Relaxed structures from a DFT study of these cases:
- pseudomorphic Os on Fe(100)
- Os (P63/mmc)

They can include metastable forms and reference structures, such as a clean host or a free molecule. Learned potentials proposed many of the starting structures, and made any amorphous part.

Whole layers (Fe10Os, net moment 27 μB), relaxed in r2SCAN+rVV10 with the first 2 atoms held:
11
Lattice="2.8548 0 0 0 2.8548 0 0 0 34.8" pbc="T T F"
Fe 0 0 2
Fe 1.427 1.427 3.427
Fe 0 0 4.866
Fe 1.427 1.427 6.298
Fe 0 0 7.726
Fe 1.427 1.427 9.147
Fe 0 0 10.58
Fe 1.427 1.427 12.003
Fe 0 0 13.414
Fe 1.427 1.427 14.873
Os 0 0 16.295

Whole layers (Fe10Os, net moment 22.2 μB), relaxed in PBEsol with the first 2 atoms held:
11
Lattice="2.7866 0 0 0 2.7866 0 0 0 33.9686" pbc="T T F"
Fe 0 0 1.952
Fe 1.393 1.393 3.346
Fe 0 0 4.762
Fe 1.393 1.393 6.151
Fe 0 0 7.539
Fe 1.393 1.393 8.937
Fe 0 0 10.32
Fe 1.393 1.393 11.73
Fe 0 0 13.122
Fe 1.393 1.393 14.557
Os 0 0 16.009

Whole layers (Fe10Os, net moment 22.9 μB), relaxed in rev-vdW-DF2 with the first 2 atoms held:
11
Lattice="2.8129 0 0 0 2.8129 0 0 0 34.2891" pbc="T T F"
Fe 0 0 1.971
Fe 1.406 1.406 3.377
Fe 0 0 4.814
Fe 1.407 1.407 6.222
Fe 0 0 7.624
Fe 1.407 1.407 9.033
Fe 0 0 10.433
Fe 1.407 1.407 11.856
Fe 0 0 13.262
Fe 1.407 1.407 14.709
Os 0.001 0.001 16.168

Whole layers (Fe10Os, net moment 24.3 μB), relaxed in RPBE with the first 2 atoms held:
11
Lattice="2.8608 0 0 0 2.8608 0 0 0 34.8731" pbc="T T F"
Fe 0 0 2.004
Fe 1.43 1.43 3.435
Fe 0 0 4.911
Fe 1.43 1.43 6.359
Fe 0 0 7.796
Fe 1.43 1.43 9.23
Fe 0 0 10.665
Fe 1.43 1.43 12.114
Fe 0 0 13.551
Fe 1.43 1.43 15.031
Os 0 0 16.48

Whole layers (Fe10Os2, net moment 28.2 μB), relaxed in r2SCAN+rVV10 with the first 2 atoms held:
12
Lattice="2.8548 0 0 0 2.8548 0 0 0 34.8" pbc="T T F"
Fe 0 0 2
Fe 1.427 1.427 3.427
Fe 0 0 4.867
Fe 1.427 1.427 6.296
Fe 0 0 7.725
Fe 1.427 1.427 9.149
Fe 0 0 10.579
Fe 1.427 1.427 12.003
Fe 0 0 13.448
Fe 1.427 1.427 14.821
Os 0 0 16.503
Os 1.427 1.427 18.098

Whole layers (Fe10Os2, net moment 22.1 μB), relaxed in PBEsol with the first 2 atoms held:
12
Lattice="2.7866 0 0 0 2.7866 0 0 0 33.9686" pbc="T T F"
Fe 0 0 1.952
Fe 1.393 1.393 3.346
Fe 0 0 4.762
Fe 1.393 1.393 6.157
Fe 0 0 7.544
Fe 1.393 1.393 8.941
Fe 0 0 10.334
Fe 1.393 1.393 11.721
Fe 0 0 13.131
Fe 1.393 1.393 14.483
Os 0 0 16.195
Os 1.393 1.393 17.873

Whole layers (Fe10Os2, net moment 22.8 μB), relaxed in rev-vdW-DF2 with the first 2 atoms held:
12
Lattice="2.8129 0 0 0 2.8129 0 0 0 34.2891" pbc="T T F"
Fe 0 0 1.971
Fe 1.406 1.406 3.377
Fe 0 0 4.811
Fe 1.406 1.406 6.222
Fe 0 0 7.619
Fe 1.406 1.406 9.027
Fe 0 0 10.431
Fe 1.406 1.406 11.832
Fe 0 0 13.256
Fe 1.406 1.406 14.62
Os 0 0 16.342
Os 1.406 1.406 18.023

Whole layers (Fe10Os2, net moment 24.4 μB), relaxed in RPBE with the first 2 atoms held:
12
Lattice="2.8608 0 0 0 2.8608 0 0 0 34.8731" pbc="T T F"
Fe 0 0 2.004
Fe 1.43 1.43 3.435
Fe 0 0 4.912
Fe 1.43 1.43 6.363
Fe 0 0 7.798
Fe 1.43 1.43 9.235
Fe 0 0 10.671
Fe 1.43 1.43 12.109
Fe 0 0 13.573
Fe 1.43 1.43 14.966
Os 0 0 16.71
Os 1.43 1.43 18.357

Whole layers (Fe10Os3, net moment 21.8 μB), relaxed in PBEsol with the first 2 atoms held:
13
Lattice="2.7866 0 0 0 2.7866 0 0 0 33.9686" pbc="T T F"
Fe 0 0 1.952
Fe 1.393 1.393 3.346
Fe 0 0 4.761
Fe 1.393 1.393 6.153
Fe 0 0 7.54
Fe 1.393 1.393 8.939
Fe 0 0 10.322
Fe 1.393 1.393 11.729
Fe 0 0 13.122
Fe 1.393 1.393 14.527
Os 0 0 16.067
Os 1.393 1.393 18.079
Os 0 0 19.743

Whole layers (Fe10Os3, net moment 22.4 μB), relaxed in rev-vdW-DF2 with the first 2 atoms held:
13
Lattice="2.8129 0 0 0 2.8129 0 0 0 34.2891" pbc="T T F"
Fe 0 0 1.971
Fe 1.406 1.406 3.377
Fe 0 0 4.814
Fe 1.406 1.406 6.224
Fe 0 0 7.622
Fe 1.406 1.406 9.032
Fe 2.813 2.813 10.432
Fe 1.406 1.406 11.851
Fe 2.812 2.812 13.258
Fe 1.406 1.406 14.673
Os 2.812 2.812 16.218
Os 1.406 1.406 18.243
Os 2.812 2.812 19.913

Whole layers (Fe10Os3, net moment 23.7 μB), relaxed in RPBE with the first 2 atoms held:
13
Lattice="2.8608 0 0 0 2.8608 0 0 0 34.8731" pbc="T T F"
Fe 0 0 2.004
Fe 1.43 1.43 3.435
Fe 0 0 4.91
Fe 1.43 1.43 6.357
Fe 0 0 7.792
Fe 1.43 1.43 9.225
Fe 0 0 10.661
Fe 1.43 1.43 12.105
Fe 0 0 13.542
Fe 1.43 1.43 14.986
Os 0 0 16.522
Os 1.43 1.43 18.56
Os 0 0 20.206

Whole layers (Fe10Os3, net moment 27.9 μB), relaxed in r2SCAN+rVV10 with the first 2 atoms held:
13
Lattice="2.8548 0 0 0 2.8548 0 0 0 34.8" pbc="T T F"
Fe 0 0 2
Fe 1.427 1.427 3.427
Fe 0 0 4.868
Fe 1.427 1.427 6.301
Fe 0 0 7.731
Fe 1.427 1.427 9.152
Fe 0 0 10.589
Fe 1.427 1.427 12.011
Fe 0 0 13.432
Fe 1.427 1.427 14.853
Os 0 0 16.384
Os 1.427 1.427 18.289
Os 0 0 19.91

Whole layers (Fe10Os, net moment 20.9 μB), relaxed in r2SCAN+rVV10 with the first 2 atoms held:
11
Lattice="2.8548 0 0 0 2.8548 0 0 0 34.8" pbc="T T F"
Fe 0 0 2
Fe 1.427 1.427 3.427
Fe 0 0 4.866
Fe 1.427 1.427 6.295
Fe 0 0 7.716
Fe 1.427 1.427 9.145
Fe 0 0 10.57
Fe 1.427 1.427 11.984
Fe 0 0 13.398
Os 1.427 1.427 14.949
Fe 0 0 16.44

Whole layers (Fe10Os, net moment 22.1 μB), relaxed in PBEsol with the first 2 atoms held:
11
Lattice="2.7866 0 0 0 2.7866 0 0 0 33.9686" pbc="T T F"
Fe 0 0 1.952
Fe 1.393 1.393 3.346
Fe 0 0 4.762
Fe 1.393 1.393 6.155
Fe 0 0 7.54
Fe 1.393 1.393 8.942
Fe 0 0 10.32
Fe 1.393 1.393 11.741
Fe 0 0 13.104
Os 1.393 1.393 14.755
Fe 0 0 16.226

Whole layers (Fe10Os, net moment 18.2 μB), relaxed in rev-vdW-DF2 with the first 2 atoms held:
11
Lattice="2.8129 0 0 0 2.8129 0 0 0 34.2891" pbc="T T F"
Fe 0 0 1.971
Fe 1.406 1.406 3.377
Fe 0 0 4.815
Fe 1.406 1.406 6.225
Fe 0 0 7.626
Fe 1.406 1.406 9.036
Fe 0 0 10.441
Fe 1.406 1.406 11.852
Fe 0 0 13.248
Os 1.406 1.406 14.893
Fe 0 0 16.422

Whole layers (Fe10Os, net moment 19 μB), relaxed in RPBE with the first 2 atoms held:
11
Lattice="2.8608 0 0 0 2.8608 0 0 0 34.8731" pbc="T T F"
Fe 0 0 2.004
Fe 1.43 1.43 3.435
Fe 0 0 4.912
Fe 1.43 1.43 6.362
Fe 0 0 7.797
Fe 1.43 1.43 9.236
Fe 0 0 10.678
Fe 1.43 1.43 12.111
Fe 0 0 13.548
Os 1.43 1.43 15.162
Fe 0 0 16.694
